Relaxed structures from a DFT study of Sb on Te's site at the perfect screw dislocation in CdTe (F-43m)

They can include metastable forms and reference structures, such as a clean host or a free molecule. Learned potentials proposed many of the starting structures, and made any amorphous part.

The defect in the dipole's cell (Cd288SbTe287, charge -1), relaxed in r2SCAN:
576
Lattice="24.4714 -22.6404 2.3182 23.7863 22.6404 -2.3204 0 0 18.5481" pbc="T T T"
Cd 33.038 11.836 -0.908
Cd 30.351 8.058 -0.79
Cd 16.937 11.739 -0.839
Te 16.934 14.569 -0.778
Te 27.675 7.102 -0.655
Te 22.305 10.814 -0.658
Te 30.353 10.898 -0.726
Cd 22.3 7.977 -0.649
Cd 24.973 11.786 -0.623
Te 24.963 14.621 -0.478
Cd 19.604 15.512 -0.53
Cd 27.631 15.591 -0.526
Te 19.548 18.328 -0.216
Te 27.573 18.421 -0.243
Cd 22.196 19.327 -0.161
Te 2.273 -0.468 0.224
Cd 30.585 -3.237 0.339
Cd 45.111 0.441 0.332
Cd 4.927 0.511 0.28
Cd 14.46 -3.309 0.486
Te 42.477 -0.591 0.459
Te 10.299 -0.439 0.505
Te 4.902 3.338 0.547
Te 36.065 -4.129 0.589
Cd 39.809 4.137 0.668
Cd 7.563 4.294 0.746
Te 7.568 7.128 0.801
Cd 36.05 -6.96 0.909
Cd 37.057 0.427 0.905
Te 37.078 3.258 1.042
Te 39.724 7.011 0.989
Cd 10.251 8.034 1.076
Cd 12.917 11.83 1.13
Cd 34.39 8.019 1.233
Te 12.945 3.249 1.288
Te 15.605 7.028 1.34
Cd 11.918 -6.968 1.405
Cd 12.921 0.413 1.398
Te 34.37 10.868 1.387
Cd 15.627 4.187 1.531
Te 31.696 7.125 1.516
Cd 18.284 7.96 1.548
Te 18.283 10.796 1.491
Te 9.247 -7.959 1.605
Cd 31.694 4.288 1.57
Cd 29 11.825 1.606
Te 11.935 -4.129 1.723
Te 20.989 3.251 1.736
Te 23.653 7.055 1.675
Cd 26.324 8.024 1.665
Te 26.326 10.862 1.689
Cd 20.957 11.743 1.659
Cd 38.596 -3.289 1.824
Te 34.43 -0.437 1.82
Te 29.024 3.335 1.773
Cd 23.658 4.22 1.805
Te 20.95 14.574 1.786
Te 28.991 14.663 1.774
Te 18.355 -0.564 1.859
Cd 23.612 15.553 1.853
Cd 6.449 -3.238 1.974
Cd 21.017 0.418 1.989
Cd 29.064 0.508 2.041
Te 26.405 -0.474 2.093
Te 23.553 18.378 2.138
Cd 26.211 19.358 2.103
Te 23.894 -4.264 2.497
Cd 18.53 -3.351 2.525
Cd 26.557 -3.287 2.531
Te 46.514 -0.508 2.611
Te 6.281 -0.446 2.579
Cd 0.911 0.47 2.566
Te 31.949 -4.189 2.697
Cd 24.002 -18.421 2.84
Cd 23.952 -7.094 2.783
Te 15.875 -4.3 2.811
Cd 34.596 -3.174 2.777
Cd 41.098 0.384 2.809
Cd 8.925 0.535 2.828
Te 21.351 -19.373 2.893
Te 26.672 -11.775 2.948
Te 21.287 -8.061 2.858
Te 29.337 -7.977 2.859
Cd 43.742 4.156 2.896
Te 24.001 -15.579 2.963
Cd 26.663 -14.615 2.973
Cd 21.29 -10.901 2.981
Cd 29.342 -10.814 3.028
Cd 32.015 -7.027 3.001
Cd 18.608 -14.699 3.07
Cd 15.923 -7.124 3.109
Te 38.444 -0.648 3.101
Te 41.067 3.224 3.068
Te 8.922 3.36 3.075
Te 18.622 -11.849 3.151
Te 34.715 -11.766 3.245
Te 37.387 -7.972 3.272
Cd 38.4 8.003 3.305
Cd 35.718 4.211 3.367
Te 11.592 7.064 3.42
Cd 13.259 -10.82 3.502
Te 35.718 7.06 3.535
Te 14.255 10.846 3.478
Cd 11.595 4.221 3.572
Cd 14.268 8.006 3.634
Te 13.252 -7.974 3.68
Cd 33.036 11.838 3.726
Cd 40.056 -7.109 3.847
Te 14.311 -0.657 3.845
Cd 30.349 8.06 3.844
Cd 16.937 11.746 3.797
Cd 7.883 -7.031 3.95
Te 16.959 3.209 3.876
Te 33.038 3.358 3.884
Te 19.628 7.015 3.881
Te 30.352 10.9 3.911
Te 16.932 14.578 3.857
Cd 19.629 4.176 4.035
Te 27.673 7.103 3.982
Cd 22.299 7.977 3.988
Te 22.305 10.814 3.979
Cd 24.974 11.786 4.013
Te 40.007 -4.292 4.142
Cd 16.956 0.36 4.13
Cd 33.061 0.534 4.13
Te 25.009 3.294 4.135
Cd 27.676 4.267 4.087
Cd 19.6 15.523 4.102
Cd 27.632 15.591 4.111
Cd 10.463 -3.181 4.171
Te 24.964 14.62 4.16
Te 7.818 -4.19 4.254
Te 22.387 -0.513 4.337
Cd 42.663 -3.337 4.424
Te 30.41 -0.447 4.378
Cd 25.049 0.464 4.39
Te 19.541 18.343 4.412
Te 27.575 18.42 4.396
Cd 22.197 19.325 4.474
Cd 22.54 -3.324 4.796
Te 19.881 -4.301 4.859
Te 27.918 -4.223 4.875
Te 2.278 -0.471 4.862
Cd 4.932 0.509 4.916
Cd 30.583 -3.239 4.977
Cd 45.144 0.425 4.96
Te 25.368 -19.342 5.147
Te 25.306 -8.023 5.112
Cd 14.46 -3.309 5.122
Te 42.485 -0.559 5.09
Te 10.3 -0.439 5.142
Cd 28.025 -18.371 5.19
Cd 19.939 -7.128 5.172
Cd 27.974 -7.054 5.158
Te 36.067 -4.126 5.228
Te 4.905 3.336 5.187
Te 28.022 -15.535 5.294
Cd 22.626 -14.673 5.282
Te 22.643 -11.828 5.297
Cd 25.31 -10.862 5.259
Te 33.38 -7.954 5.346
Te 19.961 -15.632 5.386
Cd 30.689 -14.576 5.426
Te 30.699 -11.738 5.361
Te 17.272 -8.068 5.42
Cd 39.759 4.183 5.407
Cd 7.565 4.293 5.384
Te 7.568 7.128 5.439
Cd 17.276 -10.908 5.476
Cd 33.378 -10.795 5.54
Cd 36.052 -6.958 5.547
Cd 37.063 0.418 5.546
Te 39.725 7.03 5.61
Te 37.067 3.254 5.661
Cd 10.25 8.034 5.713
Te 14.59 -11.791 5.799
Cd 12.916 11.83 5.768
Te 12.946 3.25 5.924
Cd 34.379 8.027 5.871
Cd 11.918 -6.967 6.04
Cd 12.921 0.413 6.034
Te 15.606 7.028 5.977
Te 34.365 10.873 6.025
Te 18.283 10.798 6.126
Te 9.246 -7.958 6.242
Cd 15.628 4.187 6.167
Cd 31.686 4.291 6.209
Te 31.689 7.127 6.153
Cd 18.284 7.962 6.185
Cd 28.997 11.827 6.243
Te 23.651 7.056 6.313
Cd 26.321 8.026 6.302
Te 26.325 10.863 6.326
Cd 20.956 11.748 6.294
Te 11.934 -4.128 6.36
Te 20.987 3.25 6.373
Te 29.019 3.334 6.41
Cd 23.655 4.22 6.441
Te 20.947 14.58 6.417
Te 28.99 14.664 6.412
Cd 38.596 -3.294 6.468
Te 18.355 -0.565 6.496
Te 34.434 -0.436 6.453
Cd 23.611 15.554 6.489
Cd 6.451 -3.238 6.611
Cd 21.016 0.417 6.626
Te 26.405 -0.475 6.729
Cd 29.064 0.506 6.679
Cd 26.21 19.358 6.739
Te 23.551 18.379 6.775
Te 23.892 -4.267 7.133
Cd 18.53 -3.351 7.163
Cd 26.555 -3.289 7.168
Te 6.283 -0.447 7.217
Cd 0.918 0.469 7.201
Te 31.95 -4.188 7.333
Te 46.518 -0.509 7.25
Cd 23.951 -7.096 7.419
Te 15.874 -4.299 7.449
Cd 34.599 -3.175 7.418
Te 21.329 -19.384 7.53
Cd 23.992 -18.42 7.467
Te 21.286 -8.064 7.494
Te 29.336 -7.978 7.495
Cd 41.093 0.365 7.459
Cd 8.927 0.535 7.465
Te 23.99 -15.582 7.599
Cd 26.658 -14.618 7.608
Te 26.668 -11.779 7.584
Cd 21.292 -10.903 7.617
Cd 32.014 -7.026 7.637
Cd 18.622 -14.694 7.717
Cd 29.338 -10.816 7.664
Cd 15.922 -7.123 7.746
Te 38.443 -0.65 7.743
Te 41.087 3.212 7.7
Te 8.924 3.359 7.712
Te 18.62 -11.849 7.786
Te 34.715 -11.766 7.883
Te 37.386 -7.972 7.91
Cd 35.72 4.216 8.012
Cd 38.395 8 7.951
Cd 13.253 -10.815 8.141
Te 11.593 7.062 8.056
Te 14.255 10.843 8.114
Cd 11.597 4.22 8.209
Te 35.713 7.062 8.167
Te 13.251 -7.971 8.318
Cd 14.268 8.003 8.271
Cd 16.936 11.743 8.433
Cd 33.031 11.842 8.365
Cd 40.055 -7.108 8.486
Te 14.31 -0.656 8.483
Te 16.958 3.209 8.514
Te 33.04 3.358 8.515
Te 19.627 7.015 8.518
Cd 30.343 8.063 8.482
Te 30.348 10.902 8.548
Te 16.931 14.574 8.494
Cd 7.881 -7.029 8.587
Te 27.669 7.103 8.619
Cd 22.299 7.979 8.625
Te 22.303 10.816 8.615
Cd 19.628 4.176 8.673
Cd 27.67 4.268 8.723
Cd 24.972 11.787 8.651
Cd 19.6 15.519 8.739
Cd 27.63 15.592 8.749
Te 40.005 -4.291 8.785
Cd 10.461 -3.179 8.809
Cd 16.955 0.36 8.767
Cd 33.063 0.534 8.767
Te 25.005 3.293 8.771
Te 24.962 14.622 8.799
Te 7.817 -4.189 8.893
Te 22.386 -0.516 8.974
Te 30.412 -0.447 9.014
Cd 25.048 0.462 9.027
Te 19.542 18.337 9.046
Te 27.571 18.422 9.035
Cd 42.663 -3.338 9.064
Cd 22.195 19.328 9.112
Cd 22.54 -3.326 9.433
Te 19.881 -4.303 9.496
Te 27.918 -4.223 9.511
Te 2.277 -0.471 9.499
Cd 30.583 -3.238 9.614
Cd 45.145 0.425 9.602
Cd 4.931 0.508 9.553
Te 25.305 -8.023 9.749
Te 42.488 -0.561 9.731
Te 25.355 -19.341 9.775
Cd 28.017 -18.373 9.823
Cd 19.939 -7.13 9.809
Cd 27.973 -7.054 9.795
Cd 14.459 -3.308 9.759
Te 10.299 -0.438 9.78
Te 4.904 3.335 9.817
Cd 19.972 -18.469 9.872
Te 28.015 -15.537 9.93
Cd 22.632 -14.669 9.926
Te 22.642 -11.826 9.936
Cd 25.31 -10.861 9.897
Te 36.07 -4.124 9.864
Te 19.962 -15.625 10.032
Te 30.695 -11.74 9.997
Te 33.378 -7.955 9.983
Cd 39.761 4.184 10.046
Cd 7.564 4.292 10.019
Cd 30.685 -14.578 10.063
Cd 17.275 -10.91 10.116
Te 17.272 -8.071 10.056
Te 7.566 7.126 10.075
Cd 33.375 -10.796 10.177
Cd 36.05 -6.957 10.185
Cd 37.063 0.422 10.207
Te 39.723 7.032 10.246
Te 37.067 3.257 10.296
Cd 10.249 8.031 10.35
Te 14.589 -11.794 10.431
Cd 12.915 11.826 10.404
Cd 34.375 8.028 10.511
Te 12.946 3.249 10.562
Te 15.605 7.027 10.615
Cd 11.915 -6.962 10.677
Cd 12.921 0.412 10.672
Te 34.364 10.874 10.659
Cd 15.628 4.186 10.805
Cd 31.679 4.291 10.84
Te 31.686 7.127 10.787
Cd 18.284 7.961 10.822
Te 18.283 10.797 10.762
Te 9.244 -7.954 10.88
Te 23.651 7.056 10.949
Cd 26.322 8.025 10.941
Cd 20.956 11.747 10.932
Cd 28.997 11.826 10.883
Te 11.933 -4.125 10.998
Te 20.987 3.25 11.01
Te 29.014 3.333 11.043
Te 26.324 10.863 10.964
Te 28.989 14.664 11.05
Cd 38.597 -3.284 11.115
Te 18.354 -0.565 11.132
Te 34.431 -0.437 11.091
Cd 23.655 4.22 11.079
Te 20.946 14.579 11.056
Cd 23.608 15.557 11.128
Cd 6.447 -3.238 11.249
Cd 21.016 0.417 11.263
Cd 29.063 0.505 11.315
Te 26.404 -0.476 11.365
Te 23.545 18.382 11.415
Cd 26.204 19.361 11.378
Te 23.893 -4.267 11.77
Cd 18.529 -3.351 11.799
Cd 26.556 -3.289 11.805
Cd 0.913 0.469 11.84
Te 46.515 -0.509 11.892
Te 6.28 -0.447 11.856
Te 31.947 -4.19 11.969
Cd 23.994 -18.421 12.106
Te 21.286 -8.063 12.132
Te 29.334 -7.979 12.132
Cd 23.952 -7.096 12.058
Te 15.874 -4.299 12.084
Cd 34.596 -3.178 12.053
Cd 41.106 0.378 12.119
Cd 8.924 0.534 12.103
Te 21.331 -19.385 12.174
Te 23.989 -15.582 12.241
Cd 26.656 -14.619 12.247
Te 26.666 -11.779 12.222
Cd 43.748 4.157 12.209
Cd 21.291 -10.902 12.258
Cd 29.337 -10.816 12.301
Cd 32.012 -7.028 12.274
Te 41.077 3.218 12.326
Te 8.921 3.358 12.35
Cd 18.622 -14.693 12.375
Te 18.62 -11.847 12.425
Cd 15.923 -7.123 12.383
Te 38.449 -0.649 12.39
Te 34.713 -11.769 12.518
Te 37.384 -7.977 12.545
Cd 38.391 8.016 12.59
Cd 35.707 4.215 12.651
Te 11.592 7.061 12.693
Cd 13.251 -10.81 12.773
Cd 11.594 4.219 12.846
Te 35.711 7.064 12.8
Te 14.254 10.842 12.751
Cd 14.267 8.003 12.909
Te 13.25 -7.967 12.951
Cd 33.035 11.837 13.005
Cd 40.052 -7.114 13.123
Te 14.31 -0.657 13.12
Te 33.025 3.357 13.146
Cd 30.348 8.059 13.123
Cd 16.936 11.74 13.071
Te 16.932 14.57 13.131
Cd 7.881 -7.03 13.226
Te 16.959 3.208 13.151
Te 19.627 7.015 13.155
Te 30.351 10.899 13.186
Cd 19.629 4.176 13.31
Te 27.673 7.102 13.257
Cd 22.299 7.978 13.262
Te 22.304 10.815 13.252
Cd 24.972 11.787 13.288
Te 40.006 -4.3 13.422
Cd 10.46 -3.18 13.448
Cd 16.956 0.359 13.404
Cd 33.061 0.534 13.406
Te 25.009 3.293 13.408
Cd 27.676 4.266 13.363
Te 24.962 14.621 13.434
Cd 19.599 15.519 13.379
Cd 27.63 15.592 13.387
Te 7.816 -4.189 13.53
Te 22.387 -0.514 13.61
Cd 42.665 -3.331 13.694
Te 30.41 -0.449 13.65
Cd 25.05 0.463 13.663
Te 19.538 18.335 13.686
Te 27.571 18.422 13.67
Cd 22.186 19.336 13.752
Te 19.882 -4.3 14.132
Te 27.918 -4.223 14.148
Cd 22.54 -3.325 14.07
Te 2.272 -0.469 14.141
Cd 45.119 0.438 14.237
Cd 4.926 0.509 14.192
Cd 30.584 -3.24 14.252
Te 25.366 -19.342 14.406
Te 25.305 -8.023 14.387
Cd 19.939 -7.127 14.447
Cd 27.974 -7.054 14.433
Cd 14.46 -3.309 14.397
Te 42.481 -0.581 14.383
Te 10.298 -0.438 14.417
Cd 28.024 -18.372 14.457
Cd 25.309 -10.861 14.535
Te 36.058 -4.135 14.496
Te 4.901 3.337 14.457
Te 28.019 -15.536 14.566
Cd 22.624 -14.673 14.571
Te 22.642 -11.828 14.574
Te 30.695 -11.741 14.633
Te 33.375 -7.959 14.619
Te 19.959 -15.631 14.68
Cd 30.687 -14.578 14.699
Te 17.272 -8.066 14.693
Cd 7.562 4.292 14.657
Te 7.566 7.126 14.712
Cd 17.277 -10.906 14.758
Cd 33.375 -10.8 14.813
Cd 36.047 -6.965 14.819
Cd 39.803 4.167 14.76
Cd 37.066 0.441 14.872
Te 37.057 3.265 14.921
Te 39.714 7.046 14.869
Cd 10.249 8.031 14.986
Cd 12.915 11.826 15.041
Te 14.587 -11.779 15.062
Te 12.945 3.249 15.199
Cd 34.389 8.02 15.155
Cd 11.917 -6.968 15.317
Cd 12.92 0.411 15.31
Te 15.605 7.026 15.252
Te 34.369 10.868 15.299
Cd 15.627 4.185 15.442
Te 31.695 7.124 15.427
Te 18.283 10.795 15.401
Te 9.245 -7.958 15.517
Cd 31.694 4.287 15.486
Cd 18.284 7.96 15.46
Cd 28.999 11.825 15.519
Te 11.934 -4.129 15.635
Te 20.988 3.251 15.647
Te 23.652 7.056 15.586
Cd 26.323 8.025 15.578
Te 26.326 10.863 15.6
Cd 20.956 11.745 15.569
Cd 38.585 -3.303 15.745
Te 34.425 -0.437 15.729
Te 29.023 3.334 15.684
Cd 23.657 4.22 15.716
Te 20.947 14.576 15.693
Te 28.991 14.663 15.686
Te 18.355 -0.564 15.77
Cd 23.609 15.556 15.764
Cd 6.447 -3.238 15.886
Cd 21.017 0.417 15.9
Te 26.406 -0.474 16.003
Cd 29.066 0.507 15.952
Te 23.548 18.38 16.047
Cd 26.206 19.361 16.014
Te 23.894 -4.264 16.407
Cd 18.531 -3.351 16.437
Cd 26.557 -3.287 16.441
Te 46.502 -0.503 16.53
Te 6.28 -0.446 16.493
Cd 0.899 0.472 16.479
Te 31.951 -4.189 16.608
Cd 23.998 -18.422 16.734
Cd 23.952 -7.093 16.694
Te 15.875 -4.3 16.722
Cd 34.6 -3.172 16.689
Cd 8.924 0.535 16.74
Te 21.349 -19.379 16.817
Te 21.287 -8.059 16.768
Te 29.336 -7.977 16.769
Cd 41.066 0.472 16.76
Cd 43.655 4.133 16.832
Te 23.998 -15.58 16.877
Cd 26.66 -14.616 16.883
Te 26.67 -11.776 16.859
Cd 21.291 -10.898 16.895
Cd 29.34 -10.814 16.938
Cd 32.014 -7.027 16.911
Cd 18.613 -14.697 17.03
Cd 15.923 -7.124 17.021
Te 38.435 -0.691 17.033
Sb 41.083 3.207 16.96
Te 8.921 3.359 16.987
Te 18.623 -11.845 17.062
Te 34.713 -11.769 17.155
Te 37.383 -7.977 17.182
Cd 38.42 7.988 17.234
Cd 35.742 4.199 17.293
Te 11.592 7.062 17.33
Cd 13.258 -10.82 17.419
Te 35.727 7.054 17.444
Te 14.254 10.843 17.388
Cd 11.594 4.22 17.483
Cd 14.268 8.004 17.545
Te 13.252 -7.974 17.592
Cd 40.054 -7.121 17.761
Te 14.31 -0.657 17.757
Te 16.959 3.208 17.788
Te 33.048 3.359 17.792
Te 19.628 7.014 17.792
Cd 7.883 -7.031 17.863
Cd 19.629 4.175 17.947
Cd 16.956 0.36 18.041
Cd 33.061 0.536 18.043
Te 25.01 3.294 18.046
Cd 27.677 4.266 17.999
Te 40.008 -4.308 18.058
Cd 10.462 -3.181 18.083
Te 7.817 -4.189 18.166
Te 22.387 -0.514 18.248
Cd 42.664 -3.353 18.345
Te 30.41 -0.446 18.289
Cd 25.05 0.464 18.301
Cd 22.541 -3.325 18.708
Te 19.882 -4.301 18.77
Te 27.919 -4.219 18.786
Te 25.359 -19.338 19.049
Te 25.309 -8.015 19.023
Cd 28.017 -18.372 19.097
Cd 19.939 -7.128 19.084
Cd 27.978 -7.049 19.07
Te 28.02 -15.535 19.203
Cd 22.633 -14.655 19.201
Te 22.652 -11.812 19.21
Cd 25.317 -10.852 19.172
Te 19.989 -15.629 19.31
Cd 30.688 -14.577 19.337
Te 30.698 -11.739 19.271
Te 17.272 -8.068 19.331
Te 33.378 -7.956 19.257
Cd 17.276 -10.909 19.392
Cd 33.377 -10.797 19.45
Te 14.593 -11.799 19.708
